Relaxed structures from a DFT study of interstitial H near the interface of HfO2/SiO2 on Si(001)

They can include metastable forms and reference structures, such as a clean host or a free molecule. Learned potentials proposed many of the starting structures, and made any amorphous part.

A periodic cell (H5Hf33O130Si122, charge +1), relaxed in r2SCAN:
290
Lattice="10.8885 0 0 0 10.8885 0 1.0762 -0.3654 37.9438" pbc="T T T"
O 2.855 2.729 0.125
O 8.318 8.113 0.182
Si 4.035 3.853 0.273
Si 9.462 9.268 0.252
Si 1.591 1.734 0.401
Si 2.004 7.047 0.364
Si 4.102 9.387 0.405
Si 7.201 6.971 0.482
Si 7.513 1.798 0.554
Si 9.181 3.579 0.59
Si 0.242 8.145 1.532
Si 2.824 0.051 1.601
Si 5.674 2.778 1.641
Si 8.483 0.019 1.702
Si 3.029 5.461 1.707
Si 5.632 8.194 1.729
Si 0.101 2.764 1.839
Si 8.307 5.384 1.786
Si 4.269 1.376 2.965
Si 9.783 6.793 2.988
Si 1.528 9.53 2.989
Si 7.032 9.572 3.035
Si 6.925 4.101 3.148
Si 1.56 4.157 3.058
Si 4.342 6.803 3.117
Si 9.783 1.295 3.182
Si 5.627 0.025 4.374
Si 2.925 2.738 4.366
Si 8.347 2.704 4.431
Si 0.213 5.487 4.432
Si 2.911 8.187 4.377
Si 8.401 8.166 4.359
Si 5.643 5.465 4.525
Si 0.254 10.835 4.484
Si 1.603 1.371 5.781
Si 6.978 1.361 5.775
Si 4.247 4.08 5.794
Si 9.731 4.088 5.769
Si 1.567 6.843 5.776
Si 7.055 6.835 5.797
Si 4.283 9.54 5.757
Si 9.731 9.497 5.788
Si 8.357 -0.006 7.111
Si 0.21 2.725 7.129
Si 5.631 2.728 7.131
Si 2.907 5.47 7.133
Si 5.658 8.188 7.134
Si 2.947 0.016 7.153
Si 8.388 5.447 7.157
Si 11.089 8.156 7.156
Si 4.309 1.378 8.52
Si 9.712 1.357 8.477
Si 1.557 4.113 8.491
Si 6.992 4.081 8.493
Si 4.292 6.808 8.495
Si 9.739 6.804 8.533
Si 1.565 9.525 8.493
Si 7.023 9.543 8.505
Si 11.051 -0.031 9.831
Si 8.337 2.704 9.849
Si 2.949 2.781 9.837
Si 5.686 0.024 9.869
Si 5.647 5.443 9.866
Si 11.091 5.44 9.886
Si 2.943 8.18 9.857
Si 8.363 8.171 9.88
Si 1.556 1.372 11.074
Si 9.671 4.081 11.196
Si 1.576 6.821 11.221
Si 6.99 6.81 11.234
Si 4.344 9.538 11.201
Si 7.019 1.357 11.291
Si 4.312 4.101 11.276
Si 9.701 9.526 11.275
Si 2.959 0.086 12.415
Si 11.041 2.641 12.425
Si 2.957 5.514 12.604
Si 8.341 5.456 12.598
Si 5.67 8.18 12.631
Si 11.104 8.165 12.598
Si 8.32 -0.047 12.697
Si 5.672 2.729 12.668
Si 1.505 4.037 13.689
Si 1.663 9.605 13.765
Si 4.277 1.312 13.949
Si 9.774 1.312 13.935
Si 9.737 6.805 13.973
Si 4.243 6.92 14.05
Si 7.005 4.117 14.053
Si 6.989 9.48 14.156
Si 2.59 2.514 15.039
Si 10.93 5.141 15.098
Si 0.549 0.181 15.18
Si 8.715 2.945 15.204
Si 3.279 8.774 15.235
Si 5.835 5.775 15.319
Si 5.09 10.399 15.259
Si 8.219 7.849 15.466
O 1.55 1.399 15.644
O 9.847 4.039 15.734
O 7.047 6.762 15.803
H 0.865 5.685 16.211
O 2.967 3.38 16.397
O 8.16 2.157 16.538
O 11.2 10.259 16.6
H 5.367 -0.063 16.663
O 5.068 5.438 16.732
O 2.496 8.658 16.715
O 8.885 8.127 16.961
Si 1.279 9.35 17.548
O 6.385 3.521 17.846
O 10.006 5.925 17.946
Si 7.756 2.684 18.005
Si 2.691 3.291 17.955
Si 5.298 4.679 18.122
Si 9.761 7.538 18.19
O 11.22 8.223 18.222
O 0.944 3.615 18.29
O 2.787 1.814 18.545
O 9.098 3.486 18.543
O 3.799 4.225 18.653
Si 10.295 4.551 18.707
H 0.733 2.79 18.833
O 1.927 10.229 18.753
O 7.352 1.507 18.998
O 5.963 5.563 19.293
Si 2.139 0.718 19.555
O 9.003 7.729 19.632
O 0.662 1.421 19.864
O 6.737 10.042 19.981
O 10.666 4.806 20.222
O 9.218 0.339 20.294
Si 7.586 0.523 20.25
Si 6.391 5.203 20.823
O 2.98 0.564 20.898
Si 10.435 1.094 21.019
O 7.833 4.54 21.088
Si 9.2 8.007 21.229
Hf 6.005 8.819 21.332
O 5.284 4.17 21.433
O 6.395 6.683 21.501
O 10.361 8.989 21.565
O 7.199 1.137 21.68
O 3.249 5.767 21.657
O 4.146 8.242 21.84
O 10.053 2.458 21.863
Hf 9.697 4.49 21.896
O 9.33 6.603 22.083
O 1.55 7.714 22.131
O 7.868 8.586 22.069
O 2.867 3.143 22.16
Si 3.889 4.378 22.196
O 11.084 0.316 22.277
Si 3.016 7.203 22.355
O 5.383 10.308 22.579
Hf 3.181 1.046 22.832
O 11.306 4.831 23.144
Hf 0.698 9.249 23.109
Hf 7.589 6.678 23.349
O 2.587 9.964 23.286
Hf 6.605 0.853 23.559
O 4.938 1.982 23.584
O 1.604 1.826 23.736
O 3.844 4.619 23.847
O 6.484 5.039 23.807
Hf 10.453 1.556 23.95
O 8.873 4.887 23.939
O 8.431 2.02 23.997
O 3.355 7.232 24.029
O 5.883 7.648 24.022
Hf 4.439 9.216 24.133
Hf 1.855 3.844 24.189
O 11.474 7.844 24.645
Hf 10.44 6.056 24.747
O 10.634 10.617 24.701
O 8.744 7.474 24.794
O 6.229 10.163 24.897
O 3.725 0.361 25.031
Hf 7.507 3.626 25.015
Hf 5.048 5.942 24.978
O 11.007 3.084 25.251
O 6.605 1.687 25.55
O 1.39 5.497 25.468
Hf 4.56 2.217 25.735
O 2.732 3.021 25.897
O 5.594 4.028 25.907
Hf 2.167 7.335 26.009
O 3.725 8.795 26.027
O 6.709 6.283 26.308
O 3.769 6.043 26.496
O 8.609 9.786 26.519
O 9.8 6.007 26.61
Hf 6.821 -0.238 26.774
O 1.459 0.788 26.82
Hf 8.303 7.604 26.797
Hf 10.526 10.438 26.782
O 8.003 3.775 26.899
O 1.283 9.132 26.855
Hf 3.019 10.488 26.908
O 9.928 1.468 27.024
Hf 0.942 2.725 27.169
O 4.702 0.886 27.338
O 6.509 8.817 27.556
Hf 6.516 4.93 27.891
O 9.973 7.955 28.023
O 1.961 6.925 28.062
O 7.273 1.144 28.193
O 10.394 3.926 28.197
O 2.248 3.803 28.311
Hf 8.881 2.506 28.379
O 4.916 3.665 28.422
Hf 3.382 5.484 28.491
O 8.024 6.19 28.542
Hf 9.957 5.862 28.763
O 5.231 6.393 28.838
O 2.769 9.746 28.858
O 10.625 10.348 28.854
Hf 0.835 8.524 28.974
Hf 5.606 1.893 29.21
O 0.932 1.876 29.323
O 7.305 3.487 29.398
Hf 5.768 8.335 29.392
O 5.416 10.495 29.647
O 3.733 1.521 29.882
O 11.082 6.942 30.104
Hf 2.357 2.981 30.199
O 9.289 1.897 30.265
O 2.916 5.118 30.371
O 7.381 8.207 30.367
Hf 3.613 10.377 30.517
Hf 10.903 0.5 30.579
O 9.54 4.685 30.729
O 4.401 8.483 30.877
O 0.912 9.374 30.875
O 5.851 2.519 31.23
Hf 7.931 3.261 31.399
O 1.942 0.874 31.587
O 1.053 3.702 31.64
Si 7.712 8.409 31.938
Si 10.577 4.519 31.952
O 3.5 3.388 32.063
O 7.068 4.94 32.068
Hf 11.166 7.881 32.144
O 2.396 7.223 32.249
O 9.174 7.845 32.191
O 9.881 0.102 32.261
O 7.465 9.958 32.302
Si 4.829 2.607 32.507
Hf 2.518 5.196 32.46
O 7.807 1.712 32.611
O 11.237 5.827 32.616
O 3.198 9.847 32.681
O 6.498 7.599 32.752
Si 8.409 0.254 32.913
O 4.257 1.118 32.858
O 4.718 5.954 32.935
Si 2.739 0.486 32.981
O 9.751 3.605 33.048
Hf 4.052 7.964 32.961
Si 6.369 5.946 33.09
O 5.438 3.319 33.84
O 11.188 8.731 33.927
O 1.916 0.788 34.299
O 2.434 5.207 34.415
O 8.262 0.074 34.534
O 7.177 5.84 34.501
Si 9.974 3.447 34.716
O 3.406 7.624 34.809
O 11.5 2.891 35.051
O 8.776 2.52 35.238
O 9.247 7.473 35.231
O 3.48 2.541 35.312
O 9.632 4.922 35.265
Si 1.947 1.963 35.431
Si 5.108 2.798 35.37
Si 2.432 6.46 35.438
Si 10.743 8.145 35.359
Si 7.806 1.248 35.55
O 6.192 1.57 35.509
Si 8.477 6.065 35.466
O 11.813 6.986 35.717
O 5.434 3.805 36.611
O 10.799 9.226 36.599
O 1.854 1.274 36.894
O 2.859 5.891 36.9
O 8.156 0.788 37.048
O 7.859 5.993 36.966
H 5.828 9.595 37.139
H 10.741 3.637 37.203
O 4.096 7.886 37.871

A periodic cell (H5Hf33O130Si122, charge +1), relaxed in r2SCAN:
290
Lattice="10.8885 0 0 0 10.8885 0 1.0762 -0.3654 37.9438" pbc="T T T"
O 2.877 2.731 0.105
O 8.337 8.109 0.158
Si 4.055 3.856 0.276
Si 9.477 9.268 0.254
Si 1.616 1.736 0.398
Si 2.018 7.048 0.373
Si 4.116 9.385 0.404
Si 7.218 6.97 0.47
Si 7.529 1.799 0.559
Si 9.198 3.576 0.59
Si 0.254 8.145 1.535
Si 2.84 0.05 1.599
Si 5.689 2.776 1.642
Si 8.495 0.015 1.703
Si 3.044 5.459 1.711
Si 5.649 8.189 1.723
Si 0.12 2.761 1.835
Si 8.32 5.384 1.778
Si 4.283 1.374 2.966
Si 9.794 6.79 2.987
Si 1.543 9.53 2.989
Si 7.045 9.566 3.035
Si 6.941 4.101 3.146
Si 1.574 4.153 3.061
Si 4.359 6.801 3.117
Si 9.799 1.291 3.18
Si 5.639 0.019 4.374
Si 2.939 2.732 4.369
Si 8.361 2.7 4.429
Si 0.224 5.483 4.431
Si 2.925 8.183 4.376
Si 8.413 8.16 4.361
Si 5.656 5.461 4.526
Si 0.266 10.831 4.486
Si 1.616 1.366 5.784
Si 6.991 1.356 5.774
Si 4.261 4.075 5.796
Si 9.743 4.084 5.769
Si 1.578 6.838 5.774
Si 7.067 6.83 5.8
Si 4.294 9.536 5.757
Si 9.743 9.491 5.79
Si 8.367 -0.012 7.111
Si 0.221 2.719 7.13
Si 5.644 2.721 7.134
Si 2.915 5.462 7.132
Si 5.668 8.182 7.135
Si 2.958 0.008 7.156
Si 8.4 5.44 7.159
Si 0.213 8.149 7.158
Si 9.722 1.35 8.477
Si 4.319 1.371 8.523
Si 1.566 4.105 8.494
Si 7.006 4.072 8.496
Si 4.299 6.799 8.492
Si 9.752 6.796 8.536
Si 1.575 9.519 8.497
Si 7.032 9.538 8.506
Si 11.06 -0.034 9.833
Si 2.955 2.769 9.842
Si 5.696 0.018 9.872
Si 8.352 2.695 9.855
Si 5.651 5.431 9.861
Si 11.098 5.427 9.892
Si 2.951 8.168 9.857
Si 8.373 8.164 9.878
Si 1.559 1.367 11.086
Si 9.685 4.065 11.211
Si 1.585 6.807 11.223
Si 6.995 6.799 11.222
Si 4.349 9.53 11.199
Si 7.029 1.35 11.296
Si 4.32 4.09 11.277
Si 9.709 9.522 11.273
Si 2.961 0.072 12.418
Si 11.058 2.635 12.46
Si 8.333 5.44 12.589
Si 2.963 5.496 12.607
Si 5.683 8.171 12.617
Si 11.106 8.153 12.591
Si 8.332 -0.052 12.703
Si 5.678 2.718 12.673
Si 1.532 4.027 13.731
Si 1.664 9.585 13.765
Si 4.279 1.3 13.947
Si 9.727 6.79 13.946
Si 9.779 1.298 13.964
Si 4.263 6.906 14.028
Si 7.007 4.109 14.061
Si 6.997 9.466 14.148
Si 2.623 2.501 15.089
Si 10.934 5.16 15.092
Si 0.564 0.158 15.197
Si 8.721 2.948 15.222
Si 3.292 8.743 15.212
Si 5.095 10.38 15.244
Si 5.837 5.773 15.329
Si 8.228 7.837 15.454
O 1.562 1.376 15.627
O 9.849 4.053 15.717
O 7.051 6.76 15.819
H 0.847 5.787 16.167
O 3.033 3.279 16.462
O 8.153 2.194 16.575
O 11.253 10.252 16.634
H 5.37 -0.089 16.651
O 5.029 5.454 16.723
O 2.514 8.587 16.688
O 8.924 8.151 16.928
Si 1.344 9.318 17.552
O 6.433 3.642 17.878
O 9.982 5.929 17.919
Si 7.793 2.79 18.029
Si 2.53 3.358 17.993
O 1.003 3.956 18.099
Si 5.227 4.695 18.121
Si 9.791 7.523 18.154
O 11.247 8.229 18.241
O 9.155 3.516 18.562
Si 10.451 4.54 18.634
O 2.579 1.897 18.668
O 3.765 4.207 18.663
O 2.086 10.194 18.709
O 7.262 1.614 19.026
O 5.839 5.623 19.311
H 10.793 0.608 19.443
Si 2.096 0.672 19.59
O 8.999 7.761 19.587
O 6.502 10.063 19.861
Si 7.501 0.413 20.034
O 9.125 0.17 20.061
O 11.441 0.946 20.077
O 10.692 4.912 20.182
Si 6.292 5.24 20.815
O 2.983 0.598 20.938
O 7.752 4.659 21.126
Si 9.206 8.043 21.171
Hf 5.929 8.795 21.274
Si 9.434 1.004 21.465
O 5.216 4.171 21.45
O 6.254 6.713 21.527
O 10.377 9.024 21.512
O 9.74 2.56 21.561
O 7.629 0.917 21.67
O 3.203 5.783 21.695
Hf 9.691 4.521 21.77
O 4.071 8.292 21.936
O 7.821 8.615 21.946
O 9.317 6.663 22.077
Si 3.84 4.394 22.238
O 1.467 7.704 22.219
O 2.797 3.158 22.264
Si 2.937 7.209 22.397
O 5.436 10.307 22.529
O 10.143 0.294 22.709
Hf 3.045 1.077 22.847
O 11.238 4.812 23.142
Hf 11.458 9.266 23.168
Hf 7.566 6.666 23.287
O 2.441 10.008 23.252
O 4.953 1.94 23.531
Hf 6.606 0.818 23.579
O 1.329 1.78 23.653
O 6.435 5.05 23.79
O 3.803 4.62 23.888
O 8.824 4.921 23.949
O 8.41 2.043 24.008
O 5.861 7.659 24.037
O 3.321 7.232 24.058
Hf 4.388 9.214 24.065
Hf 1.759 3.819 24.176
Hf 10.349 1.449 24.477
Hf 10.419 6.046 24.732
O 11.435 7.832 24.667
O 8.708 7.468 24.767
O 6.143 10.178 24.874
O 10.807 10.444 24.911
O 3.639 0.39 24.975
Hf 7.483 3.665 24.978
Hf 5.028 5.958 24.975
O 11.012 3.188 25.384
O 1.394 5.509 25.434
O 6.587 1.658 25.521
Hf 4.552 2.216 25.671
O 2.71 2.968 25.86
O 5.579 4.015 25.912
Hf 2.157 7.332 26.004
O 3.706 8.824 25.974
O 6.713 6.254 26.303
O 8.49 9.791 26.419
O 3.772 6.065 26.516
O 9.825 6.047 26.635
Hf 6.713 -0.257 26.773
O 9.82 1.366 26.774
Hf 8.273 7.618 26.753
O 1.4 0.782 26.871
O 8.014 3.759 26.869
O 1.325 9.108 26.895
Hf 10.429 10.224 26.886
Hf 2.972 10.502 26.872
Hf 1.022 2.726 27.226
O 4.686 0.887 27.29
O 6.473 8.781 27.539
Hf 6.546 4.92 27.889
O 9.99 8.194 27.854
O 1.962 6.916 28.085
O 7.262 1.108 28.169
O 10.39 3.868 28.182
Hf 8.882 2.423 28.284
O 2.318 3.818 28.305
O 4.951 3.687 28.462
Hf 3.42 5.518 28.503
O 8.061 6.211 28.532
Hf 9.968 5.802 28.726
O 2.789 9.757 28.845
O 5.271 6.391 28.853
O 10.665 10.411 28.916
Hf 0.878 8.537 28.981
Hf 5.623 1.896 29.205
O 0.976 1.919 29.334
O 7.373 3.46 29.347
Hf 5.794 8.336 29.402
O 5.432 10.494 29.618
O 3.762 1.526 29.874
O 11.002 6.984 30.03
O 9.316 1.878 30.198
Hf 2.412 3.007 30.213
O 2.906 5.14 30.373
O 7.427 8.234 30.351
Hf 3.629 10.377 30.506
Hf 10.948 0.543 30.61
O 9.599 4.664 30.703
O 4.415 8.485 30.867
O 0.977 9.372 30.883
O 5.894 2.527 31.208
Hf 7.983 3.261 31.356
O 1.998 0.884 31.589
O 1.099 3.685 31.665
Si 10.622 4.514 31.943
Si 7.746 8.42 31.926
O 3.563 3.413 32.045
O 7.099 4.94 32.025
O 9.205 7.856 32.19
Hf 11.193 7.898 32.153
O 9.915 0.117 32.27
O 2.427 7.236 32.254
O 7.497 9.968 32.294
Si 4.886 2.624 32.502
Hf 2.564 5.209 32.472
O 7.85 1.724 32.575
O 11.277 5.841 32.57
O 6.527 7.599 32.723
O 3.256 9.862 32.684
Si 8.435 0.265 32.909
O 4.31 1.139 32.855
O 4.751 5.958 32.918
Si 2.798 0.501 32.985
O 9.781 3.616 33.035
Hf 4.086 7.973 32.968
Si 6.407 5.942 33.061
O 5.483 3.339 33.835
O 11.21 8.747 33.922
O 1.959 0.798 34.291
O 2.454 5.217 34.418
O 8.277 0.092 34.525
O 7.219 5.84 34.467
Si 10.004 3.454 34.71
O 3.44 7.623 34.806
O 11.529 2.896 35.032
O 8.799 2.531 35.219
O 9.667 4.934 35.248
O 9.272 7.482 35.21
O 3.509 2.563 35.291
Si 1.98 1.975 35.426
Si 5.137 2.817 35.368
Si 2.456 6.468 35.447
Si 10.763 8.159 35.359
O 6.216 1.583 35.498
Si 8.506 6.072 35.452
Si 7.829 1.262 35.55
O 11.837 7.001 35.7
O 5.459 3.819 36.61
O 10.818 9.236 36.596
O 1.884 1.282 36.882
O 2.872 5.894 36.903
O 7.879 5.998 36.944
O 8.182 0.799 37.041
H 5.839 9.591 37.134
H 10.746 3.622 37.194
O 4.109 7.885 37.866

A periodic cell (H5Hf33O130Si122, charge +1), relaxed in r2SCAN:
290
Lattice="10.8885 0 0 0 10.8885 0 1.0762 -0.3654 37.9438" pbc="T T T"
O 2.857 2.729 0.118
O 8.321 8.111 0.176
Si 4.036 3.854 0.275
Si 9.463 9.268 0.255
Si 1.594 1.734 0.401
Si 2.005 7.048 0.367
Si 4.104 9.386 0.403
Si 7.203 6.971 0.483
Si 7.514 1.798 0.555
Si 9.183 3.578 0.59
Si 0.243 8.146 1.532
Si 2.826 0.05 1.597
Si 5.675 2.778 1.64
Si 8.484 0.019 1.703
Si 3.03 5.461 1.708
Si 5.634 8.194 1.728
Si 0.103 2.764 1.838
Si 8.309 5.383 1.783
Si 4.271 1.375 2.962
Si 9.785 6.792 2.986
Si 1.531 9.53 2.987
Si 7.034 9.571 3.035
Si 6.928 4.101 3.146
Si 1.562 4.156 3.058
Si 4.345 6.802 3.116
Si 9.786 1.294 3.18
Si 5.628 0.024 4.372
Si 2.929 2.735 4.364
Si 8.35 2.703 4.429
Si 0.215 5.487 4.429
Si 2.913 8.186 4.374
Si 8.403 8.164 4.357
Si 5.646 5.464 4.523
Si 0.257 10.834 4.482
Si 1.607 1.369 5.779
Si 6.981 1.359 5.771
Si 4.251 4.077 5.791
Si 9.733 4.088 5.765
Si 1.569 6.842 5.772
Si 7.058 6.833 5.795
Si 4.285 9.539 5.754
Si 9.734 9.495 5.785
Si 8.36 -0.009 7.106
Si 0.213 2.724 7.124
Si 5.636 2.725 7.129
Si 2.909 5.467 7.126
Si 5.661 8.186 7.129
Si 2.95 0.013 7.151
Si 8.392 5.445 7.154
Si 0.204 8.155 7.154
Si 4.314 1.374 8.517
Si 9.715 1.355 8.469
Si 1.561 4.11 8.486
Si 6.998 4.077 8.49
Si 4.293 6.803 8.485
Si 9.743 6.802 8.53
Si 1.569 9.524 8.492
Si 7.026 9.541 8.499
Si 11.054 -0.028 9.825
Si 8.344 2.7 9.845
Si 2.954 2.778 9.832
Si 5.691 0.019 9.865
Si 5.647 5.44 9.857
Si 11.095 5.437 9.881
Si 2.947 8.173 9.851
Si 8.366 8.17 9.874
Si 1.559 1.373 11.07
Si 9.68 4.076 11.192
Si 1.581 6.815 11.216
Si 6.988 6.808 11.222
Si 4.349 9.528 11.195
Si 7.025 1.352 11.285
Si 4.316 4.098 11.269
Si 9.704 9.529 11.265
Si 2.96 0.077 12.402
Si 11.058 2.648 12.431
Si 8.337 5.45 12.577
Si 2.961 5.507 12.602
Si 5.677 8.175 12.629
Si 11.105 8.166 12.583
Si 8.327 -0.047 12.695
Si 5.675 2.721 12.657
Si 1.523 4.035 13.711
Si 1.665 9.598 13.757
Si 4.276 1.301 13.93
Si 9.784 1.316 13.929
Si 9.729 6.804 13.938
Si 7.01 4.109 14.036
Si 4.252 6.907 14.045
Si 6.999 9.475 14.156
Si 2.618 2.506 15.056
Si 10.933 5.171 15.081
Si 0.558 0.182 15.171
Si 8.731 2.96 15.192
Si 3.287 8.764 15.218
Si 5.093 10.394 15.244
Si 5.845 5.757 15.312
Si 8.229 7.834 15.458
O 1.561 1.392 15.643
O 9.847 4.07 15.708
O 7.05 6.754 15.789
H 0.833 5.788 16.175
O 3.063 3.326 16.401
O 8.198 2.182 16.54
O 11.199 10.262 16.6
H 5.358 -0.065 16.65
O 5.097 5.398 16.725
O 2.499 8.649 16.701
O 8.903 8.089 16.954
Si 1.273 9.324 17.524
Si 2.626 3.381 17.943
O 6.576 3.648 17.924
Si 7.893 2.724 18.026
O 9.993 5.888 18.006
O 1.09 3.942 18.127
Si 5.342 4.675 18.133
Si 9.768 7.493 18.191
O 11.222 8.208 18.218
O 2.655 1.869 18.542
O 9.333 3.357 18.552
O 3.876 4.15 18.65
Si 10.523 4.505 18.669
O 1.925 10.223 18.733
O 7.405 1.531 18.981
H 10.994 1.708 19.052
O 5.909 5.626 19.314
Si 2.171 0.706 19.507
O 9.006 7.756 19.629
O 11.419 1.321 19.841
O 6.648 10.083 19.976
Si 7.504 0.554 20.248
O 10.748 4.768 20.236
O 9.134 0.294 20.36
Si 6.386 5.223 20.813
O 2.876 0.593 20.91
O 7.839 4.566 21.049
Si 10.303 1.052 21.126
Si 9.195 8.024 21.222
Hf 5.99 8.818 21.329
O 5.296 4.18 21.449
O 6.394 6.692 21.521
O 10.36 9 21.58
O 7.123 1.193 21.667
O 3.248 5.765 21.663
Hf 9.712 4.522 21.843
O 10.004 2.455 21.887
O 4.135 8.246 21.853
O 9.326 6.617 22.079
O 1.542 7.707 22.143
O 7.861 8.61 22.053
O 2.87 3.144 22.176
Si 3.895 4.379 22.2
O 11.073 0.322 22.309
Si 3.01 7.198 22.362
O 5.373 10.31 22.58
Hf 3.157 1.058 22.863
Hf 0.693 9.235 23.129
O 11.294 4.826 23.152
Hf 7.587 6.678 23.349
O 2.574 9.968 23.288
Hf 6.581 0.863 23.562
O 4.919 1.991 23.598
O 1.583 1.841 23.75
O 6.477 5.045 23.811
O 3.84 4.626 23.854
O 8.863 4.892 23.942
Hf 10.439 1.572 24.021
O 8.417 2.003 24.007
O 3.349 7.233 24.036
O 5.88 7.654 24.03
Hf 4.433 9.215 24.132
Hf 1.853 3.862 24.196
O 11.466 7.842 24.657
O 10.633 10.618 24.721
Hf 10.427 6.049 24.754
O 8.742 7.478 24.797
O 6.208 10.171 24.901
O 3.701 0.376 25.03
Hf 7.5 3.633 25.012
Hf 5.044 5.949 24.984
O 10.998 3.107 25.277
O 1.387 5.503 25.471
O 6.59 1.692 25.553
Hf 4.553 2.227 25.752
O 2.722 3.028 25.906
O 5.59 4.036 25.91
Hf 2.162 7.338 26.018
O 3.715 8.803 26.026
O 6.706 6.287 26.312
O 3.765 6.049 26.503
O 8.595 9.788 26.519
O 9.795 6.008 26.618
Hf 6.806 -0.236 26.777
O 1.446 0.79 26.827
Hf 8.297 7.607 26.799
Hf 10.512 10.429 26.799
O 7.999 3.777 26.897
O 1.277 9.134 26.863
Hf 3.007 10.492 26.912
O 9.914 1.466 27.01
Hf 0.943 2.728 27.188
O 4.695 0.881 27.34
O 6.498 8.818 27.558
Hf 6.514 4.93 27.892
O 9.97 7.966 28.021
O 1.96 6.929 28.072
O 7.268 1.144 28.194
O 10.387 3.926 28.203
O 2.247 3.81 28.321
Hf 8.875 2.505 28.377
O 4.915 3.659 28.416
Hf 3.381 5.489 28.499
O 8.02 6.194 28.545
Hf 9.95 5.864 28.768
O 5.23 6.391 28.844
O 2.762 9.752 28.862
O 10.618 10.355 28.865
Hf 0.831 8.527 28.982
Hf 5.604 1.893 29.216
O 0.931 1.881 29.325
O 7.304 3.489 29.397
Hf 5.765 8.335 29.397
O 5.414 10.497 29.651
O 3.73 1.524 29.884
O 11.076 6.945 30.105
Hf 2.357 2.984 30.208
O 9.287 1.9 30.263
O 2.919 5.119 30.378
O 7.38 8.21 30.369
Hf 3.612 10.38 30.521
Hf 10.9 0.506 30.588
O 9.537 4.69 30.731
O 4.395 8.484 30.877
O 0.907 9.377 30.881
O 5.847 2.526 31.23
Hf 7.93 3.265 31.401
O 1.941 0.879 31.59
O 1.049 3.705 31.643
Si 7.709 8.411 31.94
Si 10.573 4.523 31.955
O 3.495 3.388 32.07
O 7.063 4.944 32.066
O 9.171 7.847 32.194
Hf 11.163 7.884 32.152
O 9.877 0.108 32.266
O 2.392 7.225 32.252
O 7.462 9.961 32.301
Si 4.828 2.609 32.511
Hf 2.515 5.199 32.467
O 7.801 1.715 32.608
O 11.234 5.83 32.619
O 3.196 9.849 32.681
O 6.493 7.602 32.752
Si 8.403 0.257 32.916
O 4.258 1.118 32.856
O 4.715 5.956 32.937
Si 2.739 0.489 32.984
O 9.745 3.607 33.047
Hf 4.049 7.966 32.966
Si 6.366 5.948 33.091
O 5.438 3.321 33.841
O 11.184 8.737 33.93
O 1.915 0.789 34.3
O 2.432 5.21 34.419
O 8.255 0.077 34.535
O 7.176 5.843 34.5
Si 9.971 3.448 34.718
O 3.403 7.626 34.81
O 11.498 2.892 35.047
O 8.772 2.521 35.235
O 9.245 7.476 35.229
O 3.478 2.545 35.308
O 9.63 4.925 35.263
Si 1.945 1.966 35.432
Si 5.105 2.802 35.373
Si 2.429 6.462 35.444
Si 10.74 8.149 35.363
O 6.188 1.571 35.51
Si 8.476 6.068 35.467
Si 7.802 1.25 35.553
O 11.809 6.988 35.715
O 5.433 3.81 36.611
O 10.798 9.23 36.6
O 1.853 1.276 36.893
O 2.856 5.892 36.902
O 8.156 0.789 37.048
O 7.857 5.995 36.965
H 5.83 9.591 37.135
H 10.74 3.632 37.2
O 4.098 7.884 37.868
